Relaxed structures from a DFT study of Sc on Zn's site at the coherent twin boundary on (111) in ZnSe (F-43m)

They can include metastable forms and reference structures, such as a clean host or a free molecule. Learned potentials proposed many of the starting structures, and made any amorphous part.

A guest at one site (ScSe120Zn119, charge +1), relaxed in r2SCAN:
240
Lattice="12.0207 -6.9402 0 0 13.8803 0 0 0 32.7394" pbc="T T T"
Se 6.01 -3.47 2.432
Se 10.003 -3.462 2.421
Se 4.013 -0.004 2.429
Se 8.014 0 2.432
Se 2.004 3.477 2.428
Se 6.026 3.479 2.421
Se 10.018 3.47 2.432
Se 0 6.94 2.432
Se 4.007 6.94 2.432
Se 8.014 6.94 2.432
Se 12.015 6.936 2.428
Se 2.004 10.393 2.421
Zn 12.006 -4.618 3.173
Zn 6.021 -1.163 3.243
Zn 10.018 -1.151 3.242
Zn 4.023 2.322 3.172
Zn 8.019 2.309 3.242
Zn 12.015 2.311 3.242
Zn 2.004 5.795 3.243
Zn 6.01 5.79 3.242
Zn 10.008 5.778 3.243
Zn 8.009 9.25 3.242
Zn 4.013 9.251 3.242
Zn 2.003 12.705 3.171
Se 11.934 -4.577 5.674
Se 6.014 -1.159 5.708
Se 10.003 -1.147 5.704
Se 8.03 2.321 5.704
Se 4.094 2.364 5.674
Se 2.004 5.787 5.708
Se 6.025 5.794 5.703
Se 10.015 5.782 5.708
Se -0.001 9.236 5.703
Se 4.009 9.236 5.704
Se 7.998 9.261 5.704
Se 2.003 12.624 5.674
Zn 8.016 -2.315 6.549
Sc 2.004 1.157 6.544
Zn 10.017 1.157 6.547
Zn 8.012 4.626 6.549
Zn 2.004 8.099 6.549
Zn 6.01 8.097 6.547
Zn 12.003 -2.242 6.558
Zn 6.081 1.136 6.557
Zn 11.968 4.576 6.558
Zn 4.025 4.698 6.557
Zn 9.947 8.076 6.558
Zn 4.059 11.517 6.557
Se 8.015 -2.314 9.001
Se 12.019 -2.305 9.004
Se 6.019 1.154 9.004
Se 10.018 1.157 8.999
Se 4.009 4.635 9.004
Se 8.013 4.626 9
Se 12.015 4.621 9.004
Se 2.004 8.098 9
Se 6.011 8.097 8.999
Se 10.009 8.094 9.004
Se 4.014 11.562 9.004
Se 2.004 1.157 9.104
Zn 6.018 -1.161 9.841
Zn 10.009 -1.15 9.837
Zn 8.024 2.318 9.837
Zn 12.019 2.302 9.837
Zn 2.004 5.793 9.841
Zn 6.019 5.791 9.837
Zn 10.009 5.779 9.841
Zn 4.009 9.243 9.837
Zn 8.004 9.258 9.837
Zn 11.962 -4.593 9.87
Zn 4.066 2.348 9.87
Zn 2.004 12.656 9.87
Se 8.013 -4.626 12.278
Se 12.015 -4.623 12.295
Se 6.013 -1.158 12.279
Se 10.017 -1.155 12.278
Se 4.012 2.317 12.296
Se 8.015 2.314 12.278
Se 2.004 5.786 12.279
Se 6.011 5.785 12.278
Se 10.015 5.782 12.279
Se 0 9.253 12.278
Se 4.008 9.253 12.278
Se 2.004 12.718 12.296
Zn 10.006 -3.464 13.113
Zn 4.015 -0.004 13.109
Zn 8.015 0.002 13.106
Zn 12.019 0.001 13.106
Zn 2.004 3.479 13.109
Zn 6.022 3.477 13.113
Zn 10.018 3.468 13.106
Zn 4.009 6.941 13.106
Zn 8.013 6.942 13.106
Zn 12.013 6.936 13.109
Zn 2.004 10.398 13.113
Zn 6.01 10.408 13.106
Se 6.01 -3.47 15.548
Se 8.014 0 15.548
Se 10.018 3.47 15.548
Se 0 6.94 15.548
Se 4.007 6.94 15.548
Se 8.014 6.941 15.548
Se 10.016 -3.469 15.553
Se 0 0 15.55
Se 4.008 0 15.55
Se 2.004 3.471 15.55
Se 6.013 3.471 15.553
Se 2.004 10.408 15.553
Zn 10.016 -5.783 16.372
Zn 4.008 -2.314 16.372
Zn 8.012 -2.312 16.373
Zn 2.004 1.157 16.371
Zn 6.012 1.157 16.372
Zn 10.017 1.157 16.371
Zn 0 4.628 16.372
Zn 4.008 4.628 16.372
Zn 8.016 4.628 16.373
Zn 2.004 8.094 16.373
Zn 6.011 8.097 16.371
Zn 0 11.566 16.372
Se 10.017 -5.784 18.818
Se 4.007 -2.313 18.818
Se 8.013 -2.313 18.818
Se 2.004 1.157 18.817
Se 6.011 1.157 18.818
Se 10.018 1.157 18.817
Se 0 4.627 18.818
Se 4.007 4.627 18.818
Se 8.015 4.627 18.818
Se 2.004 8.096 18.818
Se 6.011 8.097 18.817
Se 0 11.567 18.818
Zn 8.014 -4.627 19.635
Zn 2.004 -1.157 19.635
Zn 6.01 -1.157 19.636
Zn 10.017 -1.157 19.635
Zn 0 2.313 19.635
Zn 4.007 2.313 19.635
Zn 8.014 2.313 19.635
Zn 2.004 5.783 19.636
Zn 6.011 5.784 19.635
Zn 10.018 5.784 19.636
Zn 0 9.253 19.635
Zn 4.007 9.253 19.635
Se 8.014 -4.627 22.085
Se 2.004 -1.157 22.084
Se 6.01 -1.157 22.085
Se 10.017 -1.157 22.085
Se 0 2.313 22.085
Se 4.007 2.313 22.085
Se 8.014 2.313 22.085
Se 2.004 5.783 22.085
Se 6.011 5.783 22.085
Se 10.018 5.783 22.085
Se 0 9.253 22.085
Se 4.007 9.253 22.085
Zn 6.01 -3.47 22.904
Zn 10.017 -3.47 22.904
Zn 0 0 22.904
Zn 4.007 0 22.904
Zn 8.014 0 22.904
Zn 2.004 3.47 22.904
Zn 6.011 3.47 22.904
Zn 10.017 3.47 22.904
Zn 0 6.94 22.904
Zn 4.007 6.94 22.904
Zn 8.014 6.94 22.904
Zn 2.004 10.41 22.904
Se 6.011 -3.47 25.363
Se 10.017 -3.47 25.364
Se 0.001 0 25.363
Se 4.007 0 25.363
Se 8.014 0 25.364
Se 2.004 3.469 25.363
Se 6.011 3.47 25.364
Se 10.017 3.47 25.364
Se 0 6.94 25.364
Se 4.007 6.94 25.363
Se 8.014 6.94 25.364
Se 2.004 10.41 25.364
Zn 8.014 -4.627 26.175
Zn 2.004 -1.157 26.175
Zn 6.01 -1.157 26.174
Zn 10.018 -1.157 26.175
Zn 0 2.313 26.175
Zn 4.007 2.313 26.175
Zn 8.014 2.313 26.175
Zn 2.004 5.783 26.174
Zn 6.011 5.783 26.175
Zn 10.018 5.783 26.174
Zn 0 9.253 26.175
Zn 4.007 9.253 26.175
Se 8.013 -4.627 28.632
Se 2.004 -1.157 28.633
Se 6.01 -1.156 28.631
Se 10.017 -1.157 28.632
Se 0 2.313 28.633
Se 4.007 2.313 28.633
Se 8.014 2.313 28.632
Se 2.004 5.782 28.631
Se 6.011 5.784 28.632
Se 10.018 5.784 28.631
Se 0 9.253 28.632
Se 4.007 9.253 28.632
Zn 10.017 -5.784 29.437
Zn 4.007 -2.314 29.437
Zn 8.013 -2.313 29.436
Zn 2.004 1.156 29.437
Zn 6.011 1.156 29.437
Zn 10.017 1.156 29.44
Zn 0 4.627 29.437
Zn 4.007 4.627 29.437
Zn 8.015 4.627 29.436
Zn 2.004 8.095 29.436
Zn 6.011 8.097 29.44
Zn 0 11.566 29.437
Se 10.016 -5.783 31.899
Se 8.01 -2.311 31.898
Se 2.004 1.156 31.902
Se 6.012 1.157 31.899
Se 10.017 1.156 31.902
Se -0.001 4.627 31.899
Se 4.009 4.627 31.9
Se 8.018 4.629 31.898
Se 2.004 8.092 31.898
Se 6.011 8.097 31.902
Se 0 11.565 31.9
Se 4.007 11.565 31.899
Zn 6.01 -3.471 32.706
Zn 10.012 -3.467 32.694
Zn 4.01 -0.002 32.696
Zn 8.015 0 32.706
Zn 2.004 3.473 32.696
Zn 6.016 3.473 32.694
Zn 10.018 3.469 32.706
Zn 0 6.94 32.706
Zn 4.008 6.94 32.706
Zn 8.014 6.941 32.706
Zn 12.018 6.939 32.696
Zn 2.004 10.404 32.694

A guest at one site (ScSe120Zn119, charge +1), relaxed in r2SCAN:
240
Lattice="12.0207 -6.9402 0 0 13.8803 0 0 0 32.7394" pbc="T T T"
Se 10.015 -3.468 2.431
Se 0 0 2.434
Se 4.007 0 2.439
Se 8.014 0 2.434
Se 12.018 0.001 2.431
Se 2.004 3.47 2.439
Se 6.01 3.47 2.439
Se 10.02 3.472 2.431
Se 4.007 6.94 2.434
Se 8.017 6.941 2.431
Se 2.004 10.407 2.431
Se 6.01 10.407 2.431
Zn 8.014 -4.627 3.238
Zn 12.015 -4.626 3.231
Zn 6.012 -1.162 3.231
Zn 10.017 -1.157 3.239
Zn 4.007 2.313 3.239
Zn 8.019 2.314 3.231
Zn 2 5.788 3.231
Zn 6.014 5.787 3.231
Zn 10.017 5.783 3.239
Zn 0 9.253 3.238
Zn 4.007 9.253 3.239
Zn 2.002 12.718 3.231
Se 8.014 -4.627 5.701
Se 12.007 -4.62 5.698
Se 6.012 -1.172 5.698
Se 10.016 -1.156 5.704
Se 4.007 2.313 5.726
Se 8.028 2.32 5.698
Se 1.991 5.792 5.698
Se 6.023 5.792 5.698
Se 10.019 5.784 5.704
Se 0 9.253 5.701
Se 4.007 9.252 5.704
Se 2.002 12.708 5.698
Zn 8.02 -2.319 6.52
Zn 12.015 -2.31 6.519
Zn 1.976 1.141 6.455
Zn 6.038 1.141 6.455
Zn 10.025 1.154 6.52
Zn 8.02 4.63 6.519
Zn 12.015 4.621 6.52
Zn 4.007 4.659 6.455
Zn 2.002 8.105 6.52
Zn 6.012 8.105 6.52
Zn 10.009 8.094 6.52
Zn 4.007 11.56 6.519
Se 8.03 -2.326 8.987
Se 12.017 -2.311 8.989
Se 1.898 1.095 8.958
Se 6.116 1.096 8.958
Se 10.036 1.149 8.988
Se 8.018 4.629 8.989
Se 12.005 4.614 8.987
Se 4.007 4.749 8.957
Se 2.001 8.117 8.987
Se 6.013 8.117 8.988
Se 9.999 8.089 8.987
Se 4.007 11.562 8.988
Zn 8.014 -4.627 9.829
Zn 11.944 -4.602 9.841
Zn 6.027 -1.236 9.841
Zn 10.014 -1.155 9.828
Sc 4.007 2.313 9.758
Zn 8.091 2.339 9.841
Zn 1.943 5.838 9.841
Zn 6.071 5.837 9.841
Zn 10.021 5.785 9.829
Zn 4.007 9.25 9.828
Zn 0 9.253 9.829
Zn 1.987 12.644 9.841
Se 8.014 -4.627 12.275
Se 12.013 -4.63 12.278
Se 6.017 -1.162 12.278
Se 10.02 -1.158 12.274
Se 4.007 2.313 12.332
Se 8.022 2.31 12.278
Se 2.002 5.792 12.278
Se 6.012 5.792 12.278
Se 10.015 5.782 12.274
Se 0 9.253 12.275
Se 4.007 9.256 12.273
Se 1.997 12.718 12.278
Zn 10.008 -3.466 13.111
Zn 4.007 -0.056 13.13
Zn 8.024 -0.006 13.109
Zn 12.013 0.006 13.111
Zn 1.955 3.498 13.129
Zn 6.059 3.498 13.13
Zn 10.027 3.474 13.11
Zn 8.022 6.947 13.111
Zn 12.011 6.934 13.109
Zn 4.007 6.951 13.109
Zn 2.002 10.4 13.11
Zn 6.012 10.4 13.111
Se 8.016 -0.001 15.549
Se 4.007 6.943 15.549
Se 12.019 6.939 15.549
Se 6.011 -3.471 15.551
Se 10.017 -3.47 15.551
Se 4.007 -0.003 15.558
Se 2.001 3.471 15.558
Se 6.013 3.471 15.558
Se 10.018 3.47 15.551
Se 0 6.941 15.551
Se 8.014 6.941 15.551
Se 2.003 10.41 15.551
Zn 10.016 -5.783 16.378
Zn 8.014 -2.315 16.378
Zn 12.014 -2.309 16.381
Zn 1.997 1.153 16.377
Zn 6.017 1.153 16.377
Zn 10.018 1.157 16.378
Zn 4.007 4.634 16.377
Zn 8.021 4.631 16.382
Zn 2.002 8.097 16.378
Zn 6.012 8.097 16.378
Zn 0 11.566 16.378
Zn 4.007 11.559 16.381
Se 10.017 -5.784 18.82
Se 4.007 -2.314 18.822
Se 8.014 -2.313 18.82
Se 2.003 1.156 18.819
Se 6.011 1.156 18.819
Se 10.017 1.156 18.82
Se 0 4.627 18.822
Se 4.007 4.627 18.819
Se 8.014 4.627 18.822
Se 2.004 8.097 18.82
Se 6.01 8.097 18.82
Se 0 11.567 18.82
Zn 8.014 -4.627 19.642
Zn 2.003 -1.157 19.643
Zn 6.011 -1.157 19.643
Zn 10.017 -1.156 19.643
Zn -0.001 2.313 19.643
Zn 4.007 2.313 19.641
Zn 8.015 2.313 19.643
Zn 2.004 5.784 19.643
Zn 6.01 5.784 19.643
Zn 10.018 5.784 19.644
Zn 0 9.253 19.642
Zn 4.007 9.253 19.643
Se 8.014 -4.627 22.088
Se 2.003 -1.157 22.088
Se 6.01 -1.157 22.088
Se 10.017 -1.157 22.089
Se 0 2.313 22.088
Se 4.007 2.313 22.087
Se 8.014 2.313 22.088
Se 2.004 5.783 22.088
Se 6.01 5.783 22.088
Se 10.017 5.783 22.089
Se 0 9.253 22.088
Se 4.007 9.253 22.089
Zn 6.01 -3.47 22.912
Zn 10.017 -3.47 22.912
Zn 0 0 22.913
Zn 4.007 0 22.912
Zn 8.014 0 22.913
Zn 2.004 3.47 22.912
Zn 6.01 3.47 22.912
Zn 10.017 3.47 22.912
Zn 0 6.94 22.912
Zn 4.007 6.94 22.913
Zn 8.014 6.94 22.912
Zn 2.003 10.41 22.912
Se 6.01 -3.47 25.368
Se 10.017 -3.471 25.368
Se 0 0 25.368
Se 4.007 0 25.367
Se 8.014 0 25.368
Se 2.004 3.47 25.367
Se 6.01 3.47 25.367
Se 10.017 3.47 25.368
Se 0 6.94 25.368
Se 4.007 6.94 25.368
Se 8.013 6.94 25.368
Se 2.003 10.41 25.368
Zn 8.014 -4.627 26.183
Zn 2.004 -1.157 26.184
Zn 6.01 -1.157 26.184
Zn 10.018 -1.157 26.184
Zn 0 2.313 26.184
Zn 4.007 2.313 26.184
Zn 8.013 2.313 26.184
Zn 2.004 5.783 26.184
Zn 6.01 5.783 26.184
Zn 10.017 5.783 26.184
Zn 0 9.253 26.183
Zn 4.007 9.254 26.184
Se 8.014 -4.627 28.636
Se 2.003 -1.156 28.637
Se 6.01 -1.156 28.637
Se 10.018 -1.157 28.637
Se 0 2.313 28.637
Se 4.007 2.313 28.638
Se 8.013 2.313 28.637
Se 2.004 5.783 28.637
Se 6.01 5.783 28.637
Se 10.016 5.783 28.637
Se 0 9.253 28.636
Se 4.007 9.254 28.637
Zn 10.017 -5.784 29.445
Zn 4.007 -2.313 29.447
Zn 8.014 -2.313 29.445
Zn 2.004 1.157 29.447
Zn 6.01 1.157 29.447
Zn 10.017 1.156 29.445
Zn 0.001 4.626 29.447
Zn 4.007 4.626 29.447
Zn 8.013 4.626 29.447
Zn 2.004 8.097 29.445
Zn 6.01 8.097 29.445
Zn 0 11.567 29.445
Se 10.018 -5.783 31.904
Se 4.007 -2.312 31.906
Se 8.013 -2.313 31.904
Se 2.004 1.157 31.907
Se 6.01 1.157 31.907
Se 10.017 1.157 31.904
Se 0.001 4.626 31.906
Se 4.007 4.626 31.907
Se 8.012 4.626 31.906
Se 2.003 8.096 31.904
Se 6.01 8.096 31.904
Se 0 11.567 31.904
Zn 6.01 -3.471 32.709
Zn 10.017 -3.47 32.709
Zn -0.001 -0.001 32.71
Zn 4.007 0.001 32.713
Zn 8.014 0 32.71
Zn 2.004 3.469 32.713
Zn 6.009 3.469 32.713
Zn 10.018 3.47 32.709
Zn -0.001 6.94 32.709
Zn 4.007 6.941 32.71
Zn 8.014 6.94 32.709
Zn 2.004 10.409 32.709

A guest at one site (ScSe120Zn119, charge +1), relaxed in r2SCAN:
240
Lattice="12.0207 -6.9402 0 0 13.8803 0 0 0 32.7394" pbc="T T T"
Se 10.002 -3.463 2.433
Se 4.007 -0.102 2.401
Se 8.019 -0.003 2.434
Se 12.007 0.01 2.433
Se 1.916 3.521 2.401
Se 6.099 3.521 2.401
Se 10.033 3.477 2.433
Se 4.007 6.946 2.434
Se 8.028 6.95 2.433
Se 12.016 6.937 2.434
Se 2.002 10.394 2.433
Se 6.012 10.394 2.433
Zn 11.951 -4.651 3.281
Zn 8.014 -4.627 3.27
Zn 6.066 -1.205 3.28
Zn 10.022 -1.159 3.272
Sc 4.007 2.313 3.261
Zn 8.084 2.29 3.281
Zn 10.013 5.781 3.272
Zn 1.99 5.856 3.281
Zn 6.025 5.856 3.281
Zn 0 9.253 3.27
Zn 4.007 9.259 3.272
Zn 1.947 12.675 3.281
Se 8.014 -4.627 5.717
Se 12.014 -4.623 5.722
Se 6.011 -1.164 5.721
Se 10.016 -1.156 5.718
Se 8.021 2.317 5.721
Se 1.997 5.788 5.721
Se 6.017 5.788 5.721
Se 10.019 5.785 5.718
Se 0 9.254 5.717
Se 4.007 9.251 5.718
Se 2.003 12.716 5.721
Se 4.007 2.313 5.822
Zn 8.022 -2.32 6.558
Zn 12.011 -2.308 6.561
Zn 1.946 1.123 6.592
Zn 6.069 1.123 6.592
Zn 10.027 1.154 6.558
Zn 8.024 4.632 6.561
Zn 12.014 4.62 6.559
Zn 4.007 4.694 6.592
Zn 2.001 8.107 6.558
Zn 6.013 8.107 6.558
Zn 10.008 8.094 6.559
Zn 4.007 11.556 6.561
Se 4.007 -2.313 9.006
Se 8.016 -2.315 9.005
Se 1.998 1.153 9.023
Se 6.017 1.153 9.023
Se 10.019 1.156 9.005
Se 0 4.627 9.006
Se 4.007 4.634 9.023
Se 8.014 4.627 9.006
Se 12.019 4.626 9.005
Se 2.003 8.099 9.005
Se 6.011 8.099 9.005
Se 10.016 8.096 9.005
Zn 8.014 -4.627 9.835
Zn 12.011 -4.624 9.841
Zn 6.013 -1.167 9.841
Zn 10.017 -1.156 9.835
Zn 4.007 2.313 9.836
Zn 8.024 2.317 9.841
Zn 1.996 5.791 9.841
Zn 6.018 5.791 9.841
Zn 10.018 5.784 9.835
Zn 0 9.253 9.835
Zn 4.007 9.253 9.835
Zn 2.001 12.713 9.841
Se 8.014 -4.627 12.277
Se 12.02 -4.626 12.28
Se 6.011 -1.158 12.28
Se 10.018 -1.157 12.277
Se 4.007 2.313 12.276
Se 8.016 2.314 12.28
Se 2.003 5.785 12.28
Se 6.012 5.785 12.28
Se 10.017 5.783 12.277
Se 0 9.254 12.277
Se 4.007 9.254 12.277
Se 2.003 12.722 12.28
Zn 10.016 -3.469 13.101
Zn -0.001 -0.001 13.101
Zn 4.007 -0.001 13.1
Zn 8.015 -0.001 13.101
Zn 12.019 0.001 13.101
Zn 2.003 3.471 13.1
Zn 6.011 3.471 13.1
Zn 10.019 3.471 13.101
Zn 4.007 6.941 13.101
Zn 8.016 6.941 13.101
Zn 2.004 10.408 13.101
Zn 6.011 10.408 13.101
Se 6.011 -3.471 15.546
Se 10.017 -3.47 15.546
Se 0 0 15.546
Se 4.007 0 15.545
Se 8.014 0 15.546
Se 2.004 3.47 15.545
Se 6.01 3.47 15.545
Se 10.018 3.47 15.546
Se 0 6.94 15.546
Se 4.007 6.94 15.546
Se 8.014 6.94 15.546
Se 2.004 10.41 15.546
Zn 10.018 -5.783 16.364
Zn 4.007 -2.313 16.364
Zn 8.014 -2.313 16.364
Zn 2.004 1.157 16.364
Zn 6.011 1.157 16.364
Zn 10.017 1.157 16.364
Zn 0 4.627 16.364
Zn 4.007 4.627 16.364
Zn 8.014 4.627 16.364
Zn 2.004 8.097 16.364
Zn 6.011 8.097 16.364
Zn 0 11.567 16.364
Se 10.017 -5.783 18.814
Se 4.007 -2.313 18.813
Se 8.014 -2.313 18.814
Se 2.004 1.157 18.813
Se 6.01 1.157 18.813
Se 10.017 1.157 18.814
Se 0 4.627 18.813
Se 4.007 4.627 18.813
Se 8.014 4.627 18.813
Se 2.004 8.097 18.814
Se 6.011 8.097 18.814
Se 0 11.567 18.814
Zn 8.014 -4.627 19.627
Zn 2.004 -1.157 19.627
Zn 6.01 -1.157 19.627
Zn 10.017 -1.157 19.627
Zn 0 2.313 19.627
Zn 4.007 2.313 19.627
Zn 8.014 2.313 19.627
Zn 2.003 5.783 19.627
Zn 6.011 5.783 19.627
Zn 10.017 5.783 19.627
Zn 0 9.253 19.627
Zn 4.007 9.254 19.627
Se 8.014 -4.627 22.08
Se 2.004 -1.157 22.08
Se 6.01 -1.157 22.08
Se 10.017 -1.157 22.08
Se 0 2.314 22.08
Se 4.007 2.313 22.081
Se 8.014 2.314 22.08
Se 2.003 5.783 22.08
Se 6.011 5.783 22.08
Se 10.017 5.783 22.08
Se 0 9.254 22.08
Se 4.007 9.253 22.08
Zn 6.01 -3.47 22.896
Zn 10.017 -3.47 22.896
Zn 0 0 22.894
Zn 4.007 0 22.896
Zn 8.014 0 22.894
Zn 2.004 3.47 22.896
Zn 6.01 3.47 22.896
Zn 10.017 3.47 22.896
Zn 0 6.94 22.896
Zn 4.007 6.94 22.894
Zn 8.014 6.94 22.896
Zn 2.003 10.41 22.896
Se 6.011 -3.471 25.359
Se 10.017 -3.47 25.359
Se 0.001 0 25.358
Se 4.007 0 25.36
Se 8.013 0 25.358
Se 2.004 3.47 25.36
Se 6.011 3.47 25.36
Se 10.018 3.47 25.359
Se 0 6.941 25.359
Se 4.007 6.939 25.358
Se 8.014 6.941 25.359
Se 2.003 10.41 25.359
Zn 8.014 -4.627 26.168
Zn 2.003 -1.157 26.166
Zn 6.011 -1.157 26.165
Zn 10.016 -1.156 26.165
Zn 0 2.313 26.166
Zn 4.007 2.313 26.166
Zn 8.014 2.313 26.166
Zn 2.003 5.784 26.166
Zn 6.011 5.784 26.165
Zn 10.019 5.784 26.165
Zn 0 9.254 26.168
Zn 4.007 9.252 26.165
Se 8.014 -4.627 28.63
Se 12.019 -4.626 28.627
Se 6.011 -1.158 28.627
Se 10.013 -1.154 28.626
Se 4.007 2.313 28.629
Se 8.016 2.314 28.627
Se 2.002 5.784 28.627
Se 6.012 5.784 28.627
Se 10.022 5.786 28.626
Se 4.007 9.248 28.626
Se 0 9.254 28.63
Se 2.004 12.722 28.627
Zn 10.017 -5.783 29.434
Zn 8.014 -2.314 29.434
Zn 12.016 -2.31 29.422
Zn 2.001 1.155 29.423
Zn 6.013 1.155 29.423
Zn 10.018 1.157 29.434
Zn 4.007 4.63 29.423
Zn 8.019 4.63 29.422
Zn 2.003 8.097 29.434
Zn 6.011 8.097 29.434
Zn 0 11.566 29.434
Zn 4.007 11.561 29.422
Se 10.017 -5.783 31.899
Se 8.014 -2.314 31.899
Se 12.006 -2.304 31.888
Se 1.997 1.153 31.895
Se 6.017 1.153 31.895
Se 10.018 1.157 31.899
Se 4.007 4.634 31.895
Se 8.029 4.636 31.888
Se 2.003 8.097 31.899
Se 6.011 8.097 31.899
Se 4.007 11.549 31.888
Se 0 11.567 31.899
Zn 4.007 -0.018 32.639
Zn 1.988 3.479 32.639
Zn 6.026 3.479 32.639
Zn 6.016 -3.472 32.71
Zn 10.013 -3.474 32.71
Zn 8.024 -0.006 32.709
Zn 10.022 3.466 32.71
Zn 0.001 6.946 32.71
Zn 8.013 6.946 32.71
Zn 12.011 6.935 32.709
Zn 4.007 6.952 32.709
Zn 1.998 10.408 32.71
